Relaxed structures from a DFT study of a C dangling bond (backed by three Si) near the interface of SiO2 on the polar faces of 4H-SiC

They can include metastable forms and reference structures, such as a clean host or a free molecule. Learned potentials proposed many of the starting structures, and made any amorphous part.

A reaction's end (C91H9O64Si120, net moment 1 μB), relaxed in r2SCAN:
284
Lattice="11.0972 0 0 -0.4268 11.089 0 -0.8096 0.6209 25.9901" pbc="T T T"
C 4.062 4.64 0.544
C 4.931 1.634 0.646
C 3.164 7.611 0.625
C 10.845 0.101 0.748
C 7.954 1.04 0.741
C 0.967 5.304 0.745
C 6.156 6.856 0.71
C 8.269 9.015 0.701
C 1.878 2.385 0.759
C 10.018 3.037 0.776
C 7.03 3.884 0.786
C 9.178 6.057 0.813
C 0.179 8.278 0.802
C 5.299 9.809 0.774
C 2.314 10.545 0.753
Si 2.75 5.846 1.194
Si 3.639 2.907 1.254
Si 5.743 5.127 1.302
Si 4.874 8.076 1.328
Si 1.892 8.802 1.342
Si 7.03 10.315 1.263
Si 1.447 0.638 1.379
Si 6.595 2.173 1.358
Si 0.588 3.586 1.412
Si 8.736 4.306 1.388
Si -0.233 6.58 1.447
Si 7.849 7.312 1.357
Si 9.976 9.489 1.371
Si 4.032 11.036 1.357
Si 9.631 1.357 1.49
C 2.746 5.84 3.142
C 6.588 2.147 3.243
C 3.613 2.89 3.174
C 5.728 5.107 3.206
C 7.872 7.314 3.24
C 4.873 8.067 3.216
C 1.901 8.799 3.231
C 7.03 10.307 3.188
C 4.031 11.03 3.238
C 1.466 0.664 3.258
C 9.6 1.382 3.327
C 0.614 3.609 3.278
C 8.734 4.349 3.264
C -0.231 6.57 3.298
C 9.996 9.517 3.256
Si 2.338 4.123 3.833
Si 4.447 6.337 3.83
Si 6.587 8.566 3.837
Si 6.168 0.423 3.861
Si 3.182 1.171 3.86
Si 0.205 1.89 3.923
Si 8.296 2.627 3.892
Si 5.308 3.384 3.851
Si 10.437 4.843 3.902
Si 7.436 5.589 3.86
Si 1.49 7.068 3.859
Si 9.575 7.802 3.894
Si 3.603 9.301 3.865
Si 0.614 10.019 3.88
Si 8.722 10.746 3.896
C 2.341 4.122 5.742
C 4.452 6.341 5.734
C 6.587 8.562 5.738
C 6.167 0.413 5.755
C 3.181 1.168 5.762
C 0.199 1.893 5.797
C 8.295 2.628 5.773
C 5.31 3.377 5.751
C 10.439 4.847 5.778
C 7.441 5.592 5.752
C 1.49 7.071 5.754
C 9.581 7.806 5.776
C 3.604 9.3 5.761
C 0.618 10.026 5.775
C 8.721 10.752 5.779
Si 1.479 0.665 6.408
Si 9.576 1.392 6.391
Si 6.584 2.134 6.383
Si 3.611 2.889 6.393
Si 0.637 3.626 6.388
Si 8.725 4.358 6.381
Si 5.728 5.109 6.368
Si 2.761 5.842 6.389
Si -0.22 6.577 6.38
Si 7.862 7.325 6.369
Si 4.883 8.065 6.376
Si 1.905 8.796 6.394
Si 10.007 9.53 6.404
Si 7.013 10.274 6.399
Si 4.035 11.022 6.394
C 7.861 7.332 8.245
C 1.478 0.669 8.297
C 9.576 1.391 8.264
C 6.581 2.126 8.266
C 3.612 2.884 8.291
C 0.643 3.627 8.265
C 8.729 4.357 8.257
C 5.726 5.111 8.251
C 2.758 5.842 8.286
C -0.215 6.582 8.255
C 4.886 8.064 8.271
C 1.906 8.798 8.284
C 10.01 9.536 8.288
C 7.014 10.28 8.292
C 4.034 11.02 8.291
Si 6.991 3.858 8.847
Si 9.161 6.114 8.837
Si 7.873 0.918 8.924
Si 4.883 1.651 8.946
Si 1.909 2.401 8.932
Si 10.037 3.106 8.859
Si 4.033 4.608 8.925
Si 1.051 5.347 8.918
Si 6.163 6.832 8.898
Si 3.188 7.567 8.923
Si 0.197 8.302 8.91
Si 8.296 9.046 8.912
Si 5.308 9.784 8.929
Si 2.331 10.523 8.923
Si -0.665 11.266 8.917
C 10.049 3.096 10.72
C 6.984 3.85 10.698
C 9.161 6.121 10.686
C 7.878 0.924 10.835
C 1.907 2.41 10.837
C 4.038 4.61 10.831
C 1.05 5.345 10.827
C 6.166 6.831 10.796
C 3.193 7.571 10.828
C 0.193 8.297 10.801
C 8.296 9.046 10.808
C 5.31 9.785 10.834
C 2.327 10.526 10.812
C -0.668 11.276 10.809
C 4.881 1.651 10.874
Si 8.731 4.356 11.116
Si 1.472 0.676 11.421
Si 5.771 5.094 11.402
Si -0.258 6.563 11.41
Si 7.881 7.301 11.403
Si 1.897 8.801 11.431
Si 10.013 9.544 11.41
Si 9.587 1.427 11.465
Si 6.606 2.165 11.463
Si 3.602 2.901 11.506
Si 0.602 3.623 11.464
Si 2.765 5.847 11.46
Si 4.901 8.062 11.475
Si 7.02 10.281 11.453
Si 4.022 10.999 11.49
C 8.739 4.341 12.841
C 1.478 0.679 13.278
C 5.816 5.082 13.284
C -0.285 6.536 13.313
C 7.901 7.273 13.301
C 1.879 8.799 13.306
C 10.017 9.561 13.281
C 7.022 10.282 13.341
C 9.585 1.455 13.444
C 6.62 2.179 13.397
C 0.565 3.627 13.415
C 2.785 5.863 13.361
C 4.919 8.058 13.419
C 4.021 10.983 13.413
C 3.585 2.921 13.466
Si 7.637 5.44 13.816
Si 8.356 2.881 13.899
Si 10.196 4.795 13.867
Si 4.554 6.301 13.935
Si 1.422 7.074 13.907
Si 9.596 7.818 13.867
Si 0.619 10.047 13.902
Si 8.73 10.781 13.945
Si 6.171 0.43 13.977
Si 3.164 1.149 13.975
Si 0.228 1.876 14.006
Si 5.347 3.415 13.977
Si 2.252 4.197 14.033
Si 6.662 8.53 13.981
Si 3.556 9.219 14.047
C 8.72 4.409 15.166
H 1.264 7.146 15.354
O 9.538 7.954 15.499
O 0.673 10.216 15.549
O 6.065 0.437 15.593
O 2.961 1.031 15.608
O 5.502 3.628 15.611
O 2.008 4.488 15.642
O 4.786 6.168 15.566
O 6.989 8.571 15.615
O 8.735 10.528 15.578
O 0.434 1.665 15.668
O 3.325 8.948 15.666
Si 1.535 0.549 16.238
Si 8.487 9.018 16.15
H 8.702 4.45 16.252
Si 5.18 4.919 16.537
H 10.405 1.754 17.1
Si 2.391 5.138 17.079
O 2.434 6.755 17.106
Si 3.079 8.249 17.126
Si 6.232 0.752 17.154
O 7.455 1.793 17.323
O 3.87 4.584 17.424
O 6.276 5.286 17.662
O 8.757 8.978 17.718
O 4.894 1.456 17.751
O 4.545 8.181 17.793
O 1.226 11.505 17.839
O 6.091 10.409 17.872
O 10.018 1.531 17.958
O 2.094 9.109 18.084
O 1.448 4.54 18.245
Si 8.615 2.17 18.387
O 8.743 3.793 18.503
Si 5.581 9.071 18.641
O 8.957 6.503 18.704
Si 8.394 8.005 18.953
Si 1.481 10.33 18.957
Si 4.555 2.222 19.143
O 6.781 8.071 19.054
O 2.987 2.597 19.244
Si 5.893 5.046 19.262
O 5.482 3.494 19.416
Si 8.72 5.09 19.477
Si 1.866 3.699 19.578
H 4.854 5.951 19.741
O 0.067 10.023 19.666
O 8.166 1.49 19.787
O 4.851 9.565 19.98
O 7.246 5.226 20.136
O 0.534 2.991 20.168
O 2.506 10.675 20.186
O 4.961 1.178 20.3
O 9.041 8.613 20.29
O 9.831 4.89 20.626
O 2.425 4.729 20.721
Si 4.063 10.775 20.678
Si 10.087 9.716 20.832
Si 8.686 1.207 21.287
Si -0.478 3.629 21.276
O 9.261 11.02 21.317
O 9.554 2.513 21.724
O 1.004 6.753 21.667
Si 1.695 5.329 22.04
O -0.253 9.057 22.106
O 7.364 0.965 22.214
O 4.541 10.675 22.225
O 0.496 4.262 22.436
Si 0.178 7.645 22.737
Si 5.65 11.524 23.068
O 2.727 5.653 23.237
O 9.956 6.795 23.193
O 5.238 1.553 23.851
O 1.158 7.875 24.015
O 8.876 4.447 24.096
O 4.073 3.678 24.18
O 9.633 1.941 24.254
O 3.944 8.176 24.277
O 6.657 8.216 24.281
O 2.373 10.077 24.318
O 8.738 10.29 24.342
O 6.2 10.645 24.294
O -0.001 11.258 24.323
O 2.646 1.533 24.364
O 5.034 5.943 24.372
Si 9.581 5.891 24.475
Si 3.568 5.147 24.561
Si 4.098 2.202 24.753
H 1.41 2.599 24.792
Si 5.307 7.467 24.83
Si 2.441 8.522 24.756
Si 7.319 9.627 24.833
H 1.901 4.487 24.871
Si 1.496 11.268 24.904
Si 9.611 11.589 24.87
Si 8.796 3.103 25.032
O 7.405 2.175 25.343
O 0.811 3.167 25.318
O -0.11 5.786 25.303
O 8.498 6.738 25.349
H 6.236 4.497 25.681
H -0.653 8.841 25.697
H 4.46 10.436 25.67

A reaction's end (C91H9O64Si120, net moment 1 μB), relaxed in HSE06:
284
Lattice="11.0972 0 0 -0.4268 11.089 0 -0.8096 0.6209 25.9901" pbc="T T T"
C 4.052 4.624 0.5
C 3.159 7.603 0.645
C 4.932 1.628 0.65
C 0.957 5.287 0.748
C 6.151 6.854 0.719
C 8.269 9.022 0.717
C 10.848 0.103 0.786
C 7.96 1.038 0.755
C 10.01 3.043 0.811
C 7.028 3.881 0.795
C 9.175 6.062 0.824
C 0.178 8.278 0.823
C 5.301 9.807 0.79
C 2.319 10.543 0.772
C 1.889 2.352 1.016
Si 3.63 2.89 1.247
Si 2.749 5.833 1.187
Si 5.726 5.119 1.3
Si 4.87 8.075 1.343
Si 7.029 10.317 1.287
Si 1.455 0.627 1.417
Si 6.591 2.168 1.369
Si 0.593 3.565 1.43
Si 8.73 4.311 1.409
Si 7.844 7.316 1.368
Si 1.893 8.803 1.359
Si 9.976 9.489 1.394
Si 4.033 11.037 1.37
Si 9.631 1.354 1.52
Si -0.235 6.576 1.459
C 2.746 5.829 3.136
C 3.632 2.893 3.191
C 5.723 5.103 3.204
C 7.87 7.312 3.248
C 4.872 8.064 3.227
C 1.901 8.792 3.246
C 7.03 10.304 3.203
C 4.033 11.028 3.25
C 1.464 0.639 3.3
C 6.592 2.144 3.253
C 0.606 3.609 3.304
C 8.731 4.351 3.279
C -0.229 6.564 3.308
C 9.995 9.511 3.274
C 9.601 1.379 3.351
Si 2.342 4.113 3.838
Si 4.444 6.331 3.832
Si 6.586 8.565 3.845
Si 6.168 0.421 3.872
Si 3.184 1.171 3.869
Si 0.21 1.883 3.94
Si 8.296 2.625 3.903
Si 5.312 3.381 3.863
Si 10.435 4.84 3.917
Si 7.43 5.588 3.864
Si 1.494 7.06 3.862
Si 9.575 7.797 3.902
Si 3.603 9.299 3.874
Si 0.614 10.006 3.905
Si 8.722 10.741 3.912
C 2.343 4.117 5.746
C 4.451 6.336 5.735
C 6.586 8.559 5.743
C 6.168 0.41 5.762
C 3.184 1.165 5.771
C 0.2 1.889 5.81
C 8.296 2.625 5.781
C 5.315 3.375 5.759
C 10.437 4.845 5.789
C 7.438 5.59 5.754
C 1.492 7.064 5.756
C 9.581 7.8 5.781
C 3.604 9.297 5.767
C 0.618 10.015 5.793
C 8.722 10.746 5.79
Si 1.481 0.659 6.412
Si 9.577 1.388 6.395
Si 6.585 2.131 6.387
Si 3.613 2.885 6.395
Si 0.639 3.622 6.39
Si 8.723 4.355 6.383
Si 5.727 5.106 6.369
Si 2.761 5.836 6.39
Si -0.219 6.573 6.381
Si 7.86 7.321 6.369
Si 4.882 8.06 6.376
Si 1.906 8.788 6.399
Si 10.007 9.523 6.411
Si 7.012 10.271 6.403
Si 4.035 11.019 6.398
C 5.725 5.109 8.249
C 7.86 7.329 8.243
C 1.479 0.665 8.3
C 9.576 1.386 8.264
C 6.581 2.121 8.267
C 3.614 2.881 8.292
C 0.645 3.624 8.265
C 8.729 4.353 8.258
C 2.759 5.838 8.286
C -0.212 6.579 8.254
C 4.886 8.06 8.27
C 1.907 8.792 8.287
C 10.01 9.531 8.292
C 7.013 10.276 8.293
C 4.034 11.016 8.292
Si 6.99 3.854 8.84
Si 9.162 6.112 8.83
Si 7.874 0.914 8.922
Si 4.882 1.647 8.945
Si 1.91 2.397 8.929
Si 10.04 3.102 8.853
Si 4.033 4.604 8.921
Si 1.052 5.343 8.916
Si 6.163 6.828 8.893
Si 3.189 7.562 8.921
Si 0.198 8.297 8.908
Si 8.295 9.042 8.909
Si 5.308 9.78 8.926
Si 2.332 10.519 8.921
Si -0.664 11.262 8.914
C 10.053 3.091 10.711
C 6.983 3.845 10.688
C 9.162 6.119 10.676
C 7.878 0.921 10.829
C 1.908 2.407 10.832
C 4.039 4.606 10.825
C 1.052 5.34 10.822
C 6.166 6.829 10.788
C 3.194 7.566 10.823
C 0.195 8.293 10.795
C 8.295 9.043 10.801
C 5.309 9.782 10.828
C 2.328 10.522 10.807
C -0.668 11.272 10.803
C 4.881 1.648 10.87
Si 8.732 4.352 11.092
Si 1.472 0.673 11.41
Si 5.772 5.091 11.389
Si -0.258 6.559 11.399
Si 7.882 7.297 11.391
Si 1.898 8.797 11.421
Si 10.014 9.54 11.398
Si 7.02 10.278 11.441
Si 9.588 1.424 11.456
Si 6.606 2.162 11.453
Si 3.602 2.898 11.5
Si 0.603 3.619 11.457
Si 2.765 5.842 11.451
Si 4.902 8.059 11.465
Si 4.023 10.996 11.482
C 8.74 4.337 12.815
C 1.477 0.676 13.266
C 5.819 5.08 13.267
C 2.787 5.859 13.35
C -0.285 6.53 13.299
C 7.902 7.267 13.285
C 1.88 8.795 13.294
C 10.018 9.556 13.265
C 7.021 10.279 13.327
C 9.584 1.452 13.429
C 6.622 2.177 13.382
C 0.564 3.624 13.406
C 4.921 8.056 13.404
C 4.021 10.98 13.403
C 3.584 2.92 13.458
Si 10.195 4.79 13.843
Si 7.64 5.434 13.791
Si 9.597 7.813 13.848
Si 8.357 2.88 13.873
Si 4.556 6.298 13.915
Si 1.423 7.069 13.891
Si 0.619 10.044 13.885
Si 8.73 10.775 13.926
Si 6.172 0.429 13.963
Si 3.162 1.146 13.961
Si 0.226 1.872 13.991
Si 5.349 3.415 13.958
Si 2.25 4.196 14.026
Si 6.666 8.526 13.96
Si 3.558 9.216 14.033
C 8.721 4.405 15.13
H 1.266 7.139 15.339
O 4.792 6.167 15.543
O 9.539 7.946 15.478
O 0.671 10.213 15.529
O 6.069 0.442 15.579
O 2.953 1.027 15.591
O 5.51 3.633 15.588
O 2 4.493 15.636
O 6.994 8.565 15.59
O 8.737 10.518 15.555
O 0.429 1.657 15.651
O 3.331 8.949 15.651
Si 8.489 9.01 16.122
Si 1.53 0.543 16.217
H 8.704 4.445 16.215
Si 5.183 4.921 16.51
Si 6.224 0.756 17.14
H 10.404 1.774 17.075
Si 2.401 5.151 17.065
O 2.444 6.764 17.079
Si 3.081 8.258 17.11
O 7.456 1.779 17.318
O 3.875 4.587 17.396
O 6.267 5.29 17.643
O 4.893 1.476 17.731
O 8.75 8.97 17.69
O 4.536 8.199 17.798
O 1.221 11.494 17.818
O 10.024 1.568 17.938
O 6.066 10.419 17.867
O 2.089 9.106 18.068
O 1.484 4.589 18.269
Si 8.613 2.176 18.37
O 8.71 3.8 18.477
Si 5.574 9.084 18.644
O 8.94 6.505 18.685
Si 8.389 8.01 18.931
Si 1.486 10.328 18.941
O 6.78 8.091 19.049
Si 4.555 2.232 19.125
O 2.992 2.616 19.242
Si 5.872 5.055 19.237
O 5.476 3.503 19.403
Si 8.687 5.095 19.449
Si 1.888 3.728 19.589
H 4.828 5.956 19.712
O 0.085 10.017 19.67
O 8.192 1.497 19.778
O 4.862 9.572 19.994
O 0.542 3.022 20.142
O 7.22 5.243 20.113
O 2.518 10.679 20.16
O 4.963 1.184 20.273
O 9.054 8.608 20.261
O 9.789 4.876 20.601
Si 4.066 10.789 20.671
O 2.45 4.715 20.774
Si -1 9.701 20.822
Si -0.497 3.631 21.231
Si 8.7 1.194 21.273
O 9.267 11.002 21.3
O 9.583 2.489 21.72
O 1.043 6.747 21.712
Si 1.706 5.314 22.083
O -0.259 9.029 22.098
O 7.383 0.959 22.202
O 4.539 10.716 22.219
O 0.458 4.276 22.394
Si 0.184 7.636 22.758
Si 5.659 11.548 23.063
O 9.96 6.781 23.207
O 2.647 5.576 23.369
O 5.293 1.598 23.852
H 1.157 3.081 24
O 8.833 4.458 24.137
O 1.136 7.857 24.053
O 4.144 3.689 24.204
O 2.725 1.477 24.329
O 9.737 2.024 24.332
O 5.087 5.975 24.346
O 3.926 8.16 24.297
O 6.664 8.245 24.306
O 2.333 10.054 24.343
O 6.192 10.653 24.284
O 8.729 10.36 24.373
O 0.009 11.292 24.35
Si 9.546 5.897 24.485
Si 3.668 5.153 24.575
Si 4.112 2.199 24.75
O 1.39 3.626 24.753
H 0.768 4.368 24.757
Si 5.314 7.498 24.844
Si 2.425 8.515 24.784
Si 7.319 9.666 24.852
Si 1.512 11.295 24.92
Si 9.635 11.628 24.915
Si 8.792 3.114 25.081
O -0.138 5.709 25.314
O 7.449 2.135 25.373
O 8.519 6.77 25.377
H 6.246 4.489 25.691
H -0.654 8.853 25.719
H 4.465 10.437 25.687

A reaction's end (C91H9O64Si120, net moment 1 μB), relaxed in HSE06:
284
Lattice="11.0972 0 0 -0.4268 11.089 0 -0.8096 0.6209 25.9901" pbc="T T T"
C 4.05 4.63 0.516
C 4.931 1.632 0.651
C 0.952 5.292 0.744
C 6.145 6.857 0.719
C 3.153 7.61 0.65
C 8.262 9.029 0.716
C 10.845 0.117 0.767
C 7.949 1.043 0.766
C 1.875 2.411 0.777
C 10.005 3.042 0.802
C 7.021 3.886 0.799
C 9.174 6.064 0.818
C 0.173 8.29 0.815
C 5.293 9.81 0.788
C 2.31 10.567 0.754
Si 2.741 5.842 1.191
Si 3.637 2.899 1.261
Si 5.726 5.126 1.309
Si 4.864 8.08 1.343
Si 1.886 8.822 1.349
Si 7.022 10.322 1.285
Si 1.45 0.661 1.392
Si 6.585 2.173 1.376
Si 0.577 3.583 1.441
Si 8.728 4.314 1.402
Si -0.238 6.587 1.447
Si 7.843 7.32 1.361
Si 9.973 9.503 1.382
Si 4.025 11.043 1.364
Si 9.626 1.359 1.515
C 2.742 5.837 3.138
C 3.618 2.896 3.184
C 5.72 5.109 3.209
C 7.869 7.317 3.242
C 4.87 8.07 3.226
C 1.899 8.806 3.238
C 7.025 10.31 3.202
C 4.029 11.034 3.246
C 1.465 0.67 3.271
C 9.598 1.385 3.348
C 6.585 2.151 3.257
C 0.611 3.608 3.299
C 8.73 4.355 3.274
C -0.228 6.57 3.299
C 9.993 9.522 3.265
Si 2.339 4.123 3.839
Si 4.442 6.34 3.833
Si 6.584 8.57 3.843
Si 6.163 0.426 3.871
Si 3.182 1.176 3.867
Si 0.204 1.89 3.938
Si 8.293 2.63 3.901
Si 5.305 3.386 3.861
Si 10.435 4.847 3.91
Si 7.431 5.593 3.863
Si 1.491 7.072 3.858
Si 9.575 7.805 3.894
Si 3.601 9.306 3.87
Si 0.613 10.025 3.886
Si 8.719 10.748 3.907
C 2.341 4.124 5.745
C 4.449 6.342 5.734
C 6.585 8.564 5.74
C 6.165 0.415 5.761
C 3.181 1.171 5.767
C 0.198 1.894 5.807
C 8.293 2.631 5.779
C 5.309 3.38 5.756
C 10.437 4.85 5.782
C 7.438 5.595 5.752
C 1.49 7.072 5.752
C 9.581 7.807 5.775
C 3.603 9.303 5.764
C 0.617 10.029 5.779
C 8.719 10.752 5.786
Si 1.479 0.666 6.411
Si 9.575 1.393 6.393
Si 6.582 2.135 6.384
Si 3.61 2.891 6.395
Si 0.637 3.628 6.389
Si 8.722 4.36 6.38
Si 5.725 5.111 6.367
Si 2.759 5.844 6.389
Si -0.219 6.579 6.377
Si 7.86 7.327 6.366
Si 4.88 8.066 6.375
Si 1.904 8.797 6.393
Si 10.007 9.531 6.404
Si 7.01 10.276 6.401
Si 4.033 11.024 6.396
C 5.724 5.113 8.248
C 7.86 7.334 8.24
C 1.478 0.67 8.297
C 9.575 1.391 8.262
C 6.579 2.126 8.264
C 3.612 2.885 8.291
C 0.643 3.629 8.263
C 8.729 4.358 8.255
C 2.757 5.843 8.284
C -0.213 6.583 8.25
C 4.885 8.065 8.268
C 1.906 8.798 8.282
C 10.01 9.536 8.286
C 7.012 10.28 8.29
C 4.033 11.021 8.291
Si 6.989 3.858 8.839
Si 9.161 6.116 8.827
Si 7.873 0.918 8.92
Si 4.881 1.652 8.944
Si 1.909 2.401 8.929
Si 10.039 3.105 8.853
Si 4.032 4.609 8.921
Si 1.051 5.347 8.915
Si 6.162 6.833 8.891
Si 3.187 7.567 8.919
Si 0.197 8.302 8.904
Si 8.295 9.047 8.906
Si 5.307 9.784 8.925
Si 2.331 10.523 8.92
Si -0.665 11.267 8.912
C 10.053 3.093 10.711
C 6.983 3.848 10.687
C 9.162 6.122 10.673
C 7.878 0.923 10.827
C 1.908 2.41 10.832
C 4.038 4.61 10.825
C 1.052 5.343 10.821
C 6.166 6.831 10.785
C 3.193 7.569 10.822
C 0.194 8.296 10.792
C 8.295 9.046 10.798
C 5.309 9.785 10.827
C 2.328 10.525 10.806
C -0.668 11.275 10.801
C 4.88 1.651 10.87
Si 8.732 4.355 11.092
Si 1.472 0.676 11.409
Si 5.772 5.093 11.388
Si -0.258 6.561 11.398
Si 7.882 7.3 11.388
Si 1.897 8.8 11.42
Si 10.014 9.543 11.396
Si 7.02 10.28 11.441
Si 9.587 1.426 11.456
Si 6.606 2.165 11.452
Si 3.601 2.902 11.502
Si 0.603 3.622 11.459
Si 2.765 5.844 11.454
Si 4.902 8.061 11.465
Si 4.022 10.999 11.482
C 8.741 4.338 12.815
C 1.477 0.678 13.264
C 5.819 5.081 13.265
C -0.284 6.531 13.296
C 7.902 7.268 13.281
C 1.88 8.796 13.293
C 10.018 9.557 13.263
C 7.021 10.28 13.328
C 9.584 1.453 13.43
C 6.623 2.178 13.381
C 0.565 3.626 13.409
C 2.786 5.859 13.357
C 4.922 8.056 13.403
C 4.021 10.981 13.403
C 3.584 2.922 13.461
Si 10.195 4.792 13.843
Si 7.64 5.436 13.79
Si 9.597 7.813 13.844
Si 8.357 2.881 13.873
Si 4.558 6.298 13.919
Si 1.422 7.071 13.894
Si 0.619 10.046 13.883
Si 8.731 10.775 13.928
Si 6.171 0.43 13.966
Si 3.162 1.147 13.962
Si 0.227 1.873 13.992
Si 5.351 3.415 13.958
Si 2.248 4.197 14.039
Si 6.667 8.526 13.959
Si 3.559 9.216 14.032
C 8.721 4.407 15.131
H 1.262 7.143 15.341
O 4.802 6.163 15.546
O 9.542 7.943 15.473
O 0.671 10.213 15.527
O 6.067 0.445 15.582
O 2.953 1.025 15.591
O 5.519 3.631 15.586
O 6.996 8.562 15.589
O 3.337 8.943 15.649
O 8.738 10.512 15.557
O 0.432 1.657 15.651
O 1.995 4.487 15.653
Si 8.492 9.003 16.123
Si 1.53 0.541 16.218
H 8.704 4.447 16.216
Si 5.192 4.916 16.513
Si 6.223 0.757 17.144
H 10.404 1.78 17.071
Si 2.409 5.142 17.084
O 2.458 6.755 17.076
Si 3.085 8.251 17.109
O 7.456 1.781 17.32
O 3.884 4.572 17.395
O 6.274 5.281 17.648
O 4.892 1.475 17.738
O 8.758 8.949 17.689
O 4.534 8.204 17.807
O 1.223 11.488 17.818
O 10.027 1.56 17.931
O 6.066 10.417 17.868
O 2.078 9.094 18.053
O 1.515 4.606 18.318
Si 8.615 2.159 18.378
O 8.715 3.781 18.515
Si 5.583 9.082 18.65
O 8.947 6.482 18.702
Si 8.395 7.991 18.933
Si 1.488 10.315 18.934
O 6.786 8.081 19.043
Si 4.553 2.226 19.136
Si 5.876 5.047 19.243
O 2.99 2.613 19.264
O 5.477 3.497 19.413
Si 8.692 5.079 19.483
Si 1.892 3.724 19.636
H 4.828 5.948 19.71
O 0.09 10.004 19.668
O 8.194 1.445 19.766
O 4.889 9.568 20.011
O 7.217 5.238 20.128
O 2.534 10.653 20.143
O 0.527 3.036 20.161
O 4.965 1.174 20.279
O 9.061 8.591 20.261
O 9.782 4.866 20.649
Si 4.072 10.778 20.676
Si -0.99 9.678 20.823
O 2.447 4.662 20.866
Si 8.698 1.157 21.267
Si -0.509 3.609 21.276
O 9.273 10.973 21.31
O 9.557 2.463 21.709
O 1.054 6.691 21.757
H 1.464 1.095 21.88
O -0.24 8.993 22.088
O 7.377 0.919 22.187
Si 1.667 5.245 22.165
O 4.521 10.714 22.232
O 0.423 4.218 22.477
Si 0.186 7.607 22.77
Si 5.654 11.545 23.06
O 9.96 6.759 23.216
O 2.536 5.493 23.507
O 5.324 1.633 23.832
O 8.815 4.445 24.133
O 1.118 7.84 24.077
O 4.096 3.686 24.234
O 2.776 1.435 24.294
O 9.632 1.974 24.282
O 5.076 5.974 24.336
O 3.909 8.146 24.297
O 6.657 8.239 24.311
O 2.311 10.039 24.341
O 6.179 10.653 24.291
O -0.004 11.274 24.336
O 8.726 10.333 24.37
Si 9.566 5.862 24.489
Si 3.674 5.158 24.618
Si 4.124 2.185 24.742
Si 5.303 7.5 24.843
Si 2.409 8.508 24.789
Si 7.311 9.664 24.85
Si 1.504 11.304 24.892
Si 9.623 11.622 24.889
H 0.692 3.904 25.017
Si 8.767 3.098 25.068
O 0.984 3.037 25.331
O -0.12 5.626 25.317
O 7.406 2.156 25.39
O 8.553 6.763 25.377
H 6.239 4.489 25.696
H -0.658 8.866 25.711
H 4.456 10.437 25.685
